Relaxed surfaces of Rh2TaGa (Fm-3m)

Miller indices refer to the conventional cell with roughly a = 6.2 Å. A slab's termination, or an adsorbate's site, needn't be the most stable one. Unless it was free, the lattice is the bulk crystal's, which may come from another functional.

A (331) slab (8 Ga, 16 Rh and 8 Ta atoms), relaxed in r2SCAN with the first 12 atoms held:
32
Lattice="4.3828 0 0 2.1914 9.5521 0 0 0 25.9203" pbc="T T F"
Rh 2.191 5.53 11.005
Ga 4.383 4.022 11.36
Rh 2.191 2.514 11.716
Ta 4.383 1.005 12.071
Rh 4.383 9.049 12.427
Ga 2.191 7.541 12.782
Rh 4.383 6.033 13.138
Ta 2.191 4.525 13.493
Rh 4.383 3.016 13.849
Ga 2.191 1.508 14.204
Rh 0 0 14.56
Ta 4.383 8.044 14.915
Rh 2.191 1.257 7.716
Ta 2.191 9.463 8
Ga 2.191 6.395 8.325
Rh 4.383 7.9 8.306
Rh 4.383 4.998 9.014
Ta 2.191 3.5 9.165
Rh 4.383 2.046 9.521
Ga 2.191 0.472 10.007
Rh 2.191 8.546 10.378
Ta 4.383 6.995 10.601
Rh 2.191 6.537 15.23
Ga 4.383 5.061 15.55
Rh 2.191 3.576 15.874
Ta 4.383 1.956 16.479
Rh 2.191 0.576 16.556
Rh 4.383 7.059 17.218
Ga 2.191 8.554 17.154
Ta 2.191 5.593 17.694
Rh 4.383 4.105 17.803
Ga 2.191 2.756 18.318

A (531) slab (10 Ga, 20 Rh and 10 Ta atoms), relaxed in r2SCAN with the first 16 atoms held:
40
Lattice="7.5912 0 0 -1.2652 7.4851 0 0 0 25.115" pbc="T T F"
Ga 1.265 6.63 10.593
Rh 1.265 1.497 10.855
Ta 0 3.849 11.117
Rh 6.326 6.202 11.379
Ga 6.326 1.069 11.641
Rh 5.061 3.422 11.903
Ta 3.796 5.774 12.165
Rh 3.796 0.642 12.427
Ga 2.53 2.994 12.688
Rh 1.265 5.346 12.95
Ta 1.265 0.214 13.212
Rh 0 2.566 13.474
Ga 6.326 4.919 13.736
Rh 5.061 7.271 13.998
Ta 5.061 2.139 14.26
Rh 3.796 4.491 14.522
Ga 5.097 0.75 7.57
Rh 3.806 3.091 7.972
Ta 2.675 5.509 8.102
Rh 2.619 0.323 8.404
Ga 1.322 2.711 8.401
Rh 0.203 5.128 8.906
Ta -1.221 7.462 8.9
Ga 5.271 4.687 9.26
Rh 6.432 2.252 9.385
Rh 3.898 6.95 9.865
Ta 3.831 1.898 10.071
Rh 2.587 4.289 10.376
Ga 2.449 6.831 14.754
Rh 2.429 1.722 14.977
Ta 1.181 4.135 15.409
Rh -0.154 6.507 15.66
Rh 6.203 3.713 15.975
Ga 7.363 1.299 16.271
Ta 4.898 6.001 16.317
Rh 4.851 0.899 16.427
Ga 3.779 3.364 17.049
Rh 2.4 5.734 17.01
Ta 2.44 0.59 17.224
Rh 1.337 2.862 17.492

A (221) slab (10 Ga, 20 Rh and 10 Ta atoms), relaxed in r2SCAN with the first 14 atoms held:
40
Lattice="4.3828 0 0 0 13.1484 0 0 0 25.2304" pbc="T T F"
Ga 0 4.383 11.066
Ta 2.191 10.957 11.066
Rh 2.191 2.922 11.582
Rh 0 9.496 11.582
Ta 0 1.461 12.099
Ga 2.191 8.035 12.099
Rh 2.191 0 12.615
Rh 0 6.574 12.615
Ta 2.191 5.113 13.132
Ga 0 11.687 13.132
Rh 0 3.652 13.648
Rh 2.191 10.227 13.648
Ga 2.191 2.191 14.165
Ta 0 8.766 14.165
Rh 2.191 1.254 7.72
Ga 2.191 6.393 8.138
Ta 0 13.098 8.142
Rh 0 5.088 8.742
Rh 2.191 11.589 8.682
Ta 2.191 3.601 8.924
Ga 0 10.163 8.881
Rh 0 2.19 9.472
Rh 2.191 8.704 9.658
Ta 0 7.33 9.886
Ga 2.191 0.719 10.097
Rh 0 12.434 10.625
Rh 2.191 5.833 10.671
Rh 0 0.741 14.559
Rh 2.191 7.289 14.606
Ga 0 5.855 15.133
Ta 2.191 12.393 15.344
Rh 0 11.018 15.572
Rh 2.191 4.384 15.759
Ta 0 2.974 16.306
Ga 2.191 9.56 16.349
Rh 2.191 1.486 16.489
Rh 0 8.134 16.548
Ga 0 0.181 17.093
Ta 2.191 6.625 17.088
Rh 0 5.32 17.51
